Relaxed crystal structures

Tl2CuAuS2 (C2/m), relaxed in r2SCAN+rVV10:
{"group": "C2/m", "cell": {"a": 8.285, "b": 6.291, "c": 5.646, "beta": 92.6}, "sites": [["Cu", "2a", 0, 0, 0], ["Au", "2c", 0, 0, 0.5], ["S", "4i", 0.2102, 0, 0.2366], ["Tl", "4i", 0.632, 0, 0.2523]]}

Cu2Pt3S4 (P21/c), relaxed in r2SCAN+rVV10:
{"group": "P2_1/c", "cell": {"a": 5.002, "b": 10.097, "c": 6.315, "beta": 109.02}, "sites": [["Pt", "2d", 0.5, 0, 0.5], ["Pt", "4e", 0.2004, 0.1354, 0.9613], ["Cu", "4e", 0.7829, 0.1872, 0.322], ["S", "4e", 0.0512, 0.0423, 0.2406], ["S", "4e", 0.417, 0.1875, 0.6945]]}

CuPt2AuS3 (Imma), relaxed in r2SCAN+rVV10:
{"group": "Imma", "cell": {"a": 6.977, "b": 6.879, "c": 11.866}, "sites": [["Cu", "4a", 0, 0, 0], ["Au", "4d", 0.25, 0.25, 0.75], ["Pt", "4b", 0, 0, 0.5], ["Pt", "4c", 0.25, 0.25, 0.25], ["S", "4e", 0, 0.25, 0.1136], ["S", "4e", 0, 0.25, 0.3729], ["S", "4e", 0, 0.25, 0.6277]]}

TlCuAu4S3 (Ibam), relaxed in r2SCAN+rVV10:
{"group": "Ibam", "cell": {"a": 8.463, "b": 7.265, "c": 12.259}, "sites": [["Tl", "4b", 0.5, 0, 0.25], ["Cu", "4d", 0.5, 0, 0], ["Au", "16k", 0.1774, 0.1487, 0.1338], ["S", "4a", 0, 0, 0.25], ["S", "8j", 0.3537, 0.245, 0]]}

TlCuAu4S3 (Cc), relaxed in r2SCAN+rVV10:
{"group": "Ia", "cell": {"a": 11.967, "b": 7.209, "c": 8.817, "beta": 88.25}, "sites": [["Tl", "4a", 0.255, -0.0054, 0.495], ["Au", "4a", 0.0069, 0, 0.4706], ["Cu", "4a", 0.1122, 0.1525, 0.1269], ["Au", "4a", 0.8571, 0.1359, 0.1491], ["Au", "4a", 0.133, 0.8484, 0.8101], ["Au", "4a", 0.861, 0.8438, 0.8095], ["S", "4a", 0.2375, 0.014, -0.0164], ["S", "4a", -0.0029, 0.2499, 0.3029], ["S", "4a", 1.0017, 0.7464, 0.6392]]}

KCuAu4S3 (Ibam), relaxed in r2SCAN+rVV10:
{"group": "Ibam", "cell": {"a": 8.598, "b": 7.29, "c": 12.62}, "sites": [["K", "4b", 0.5, 0, 0.25], ["Cu", "4d", 0.5, 0, 0], ["Au", "16k", 0.1703, 0.1354, 0.1298], ["S", "4a", 0, 0, 0.25], ["S", "8j", 0.3436, 0.23, 0]]}

CuPt3AuS4 (P21), relaxed in PBEsol:
{"group": "P2_1", "cell": {"a": 5.087, "b": 10.164, "c": 6.299, "beta": 108.29}, "sites": [["Pt", "2a", 0.4855, 0, 0.2462], ["Pt", "2a", 0.1851, 0.1409, 0.7099], ["Pt", "2a", 0.7955, 0.8699, 0.7979], ["Cu", "2a", 0.7919, 0.1933, 0.1073], ["Au", "2a", 0.2388, 0.8185, 0.4813], ["S", "2a", 0.042, 0.0472, 0.9941], ["S", "2a", 0.9188, 0.9687, 0.513], ["S", "2a", 0.3801, 0.1845, 0.4283], ["S", "2a", 0.5765, 0.8105, 0.0594]]}

CuAu3S4 (C2/m), relaxed in r2SCAN+rVV10:
{"group": "C2/m", "cell": {"a": 7.853, "b": 3.519, "c": 12.249, "beta": 105.52}, "sites": [["Cu", "2b", 0, 0.5, 0], ["Au", "2d", 0, 0.5, 0.5], ["Au", "4i", -0.0077, 0, 0.24], ["S", "4i", 0.6415, 0, 0.358], ["S", "4i", 0.3455, 0, 0.1211]]}

PbLuCuS3 (P21/m), relaxed in r2SCAN+rVV10:
{"group": "P2_1/m", "cell": {"a": 8.108, "b": 3.853, "c": 10.204, "beta": 125.92}, "sites": [["Lu", "2e", 0.0089, 0.25, 0.8349], ["Cu", "2e", 0.0027, 0.75, 0.5848], ["Pb", "2e", 0.4538, 0.25, 0.7605], ["S", "2e", 0.2184, 0.25, 0.161], ["S", "2e", 0.2566, 0.75, 0.8644], ["S", "2e", 0.7957, 0.25, 0.5173]]}

PbLuCuS3 (R3m), relaxed in r2SCAN+rVV10:
{"group": "R3m", "cell": {"a": 3.926, "c": 29.129}, "sites": [["Lu", "3a", 0, 0, 0.38], ["Pb", "3a", 0, 0, 0.1727], ["Cu", "3a", 0, 0, 0.9222], ["S", "3a", 0, 0, 0.0013], ["S", "3a", 0, 0, 0.7672], ["S", "3a", 0, 0, 0.5667]]}
